Relaxed surfaces of SiCl2 (Cmcm)

Miller indices refer to the conventional cell with roughly a = 13.0 Å, b = 6.8 Å, c = 4.0 Å. A slab's termination, or an adsorbate's site, needn't be the most stable one. Unless it was free, the lattice is the bulk crystal's, which may come from another functional.

A (100) slab (8 Cl and 4 Si atoms), relaxed in r2SCAN+rVV10:
12
Lattice="3.9542 0 0 0 6.7695 0 0 0 23.5116" pbc="T T F"
Cl 0.989 1.799 6.86
Cl 2.966 4.97 6.86
Si 0.989 0.636 8.546
Si 2.966 6.134 8.546
Cl 0.989 1.799 10.232
Cl 2.966 4.97 10.232
Cl 2.966 1.586 13.28
Cl 0.989 5.184 13.28
Si 2.966 2.749 14.966
Si 0.989 4.02 14.966
Cl 2.966 1.586 16.652
Cl 0.989 5.184 16.652

A (110) slab (12 Cl and 6 Si atoms), relaxed in r2SCAN+rVV10:
18
Lattice="3.9542 0 0 0 7.2576 0 0 0 30.452" pbc="T T F"
Cl 2.966 0.653 6.86
Cl 2.966 4.926 8.432
Si 2.966 6.961 8.675
Si 0.989 0.297 9.801
Cl 0.989 2.33 10.043
Cl 0.989 6.605 11.615
Cl 2.966 3.809 12.848
Cl 2.966 0.827 14.421
Si 2.966 2.861 14.664
Si 0.989 3.454 15.788
Cl 0.989 5.487 16.031
Cl 0.989 2.505 17.604
Cl 2.966 6.967 18.837
Cl 2.966 3.984 20.409
Si 2.966 6.018 20.651
Si 0.989 6.611 21.777
Cl 0.989 1.388 22.019
Cl 0.989 5.662 23.592

A (510) slab (20 Cl and 10 Si atoms), relaxed in r2SCAN+rVV10:
30
Lattice="3.9542 0 0 0 18.1006 0 0 0 27.7528" pbc="T T F"
Cl 2.966 16.449 6.803
Cl 0.989 1.777 8.111
Si 2.966 16.972 8.784
Cl 2.966 5.01 9.107
Si 0.989 0.063 9.233
Cl 2.966 15.298 9.966
Cl 0.989 8.376 10.646
Si 2.966 5.418 11.115
Cl 0.989 0.528 11.227
Cl 2.966 11.939 11.515
Si 0.989 6.583 11.638
Cl 2.966 3.677 12.196
Cl 0.989 15.079 13.342
Si 2.966 12.104 13.559
Cl 0.989 6.913 13.661
Cl 2.966 0.304 14.091
Si 0.989 13.214 14.194
Cl 2.966 10.239 14.41
Cl 0.989 3.541 15.557
Si 2.966 0.634 16.115
Cl 0.989 13.379 16.238
Cl 2.966 6.689 16.525
Si 0.989 1.799 16.637
Cl 2.966 16.942 17.106
Cl 0.989 10.02 17.787
Si 2.966 7.154 18.52
Cl 0.989 2.207 18.645
Si 0.989 8.346 18.969
Cl 2.966 5.44 19.642
Cl 0.989 8.869 20.949

A (010) slab (20 Cl and 10 Si atoms), relaxed in r2SCAN+rVV10:
30
Lattice="3.9542 0 0 0 12.8399 0 0 0 30.8574" pbc="T T F"
Cl 2.966 1.684 6.885
Cl 2.966 11.155 6.885
Si 2.966 0 8.053
Si 0.989 0 9.325
Cl 2.966 4.737 10.184
Cl 2.966 8.103 10.184
Cl 0.989 1.679 10.497
Cl 0.989 11.161 10.497
Si 2.966 6.42 11.353
Si 0.989 6.42 12.625
Cl 2.966 1.686 13.632
Cl 2.966 11.153 13.632
Cl 0.989 4.736 13.791
Cl 0.989 8.104 13.791
Si 2.966 0 14.794
Si 0.989 0 16.063
Cl 2.966 4.736 17.066
Cl 2.966 8.104 17.066
Cl 0.989 1.686 17.226
Cl 0.989 11.153 17.226
Si 2.966 6.42 18.233
Si 0.989 6.42 19.505
Cl 2.966 1.679 20.36
Cl 2.966 11.161 20.36
Cl 0.989 4.737 20.673
Cl 0.989 8.103 20.673
Si 2.966 0 21.532
Si 0.989 0 22.805
Cl 0.989 1.684 23.972
Cl 0.989 11.155 23.972
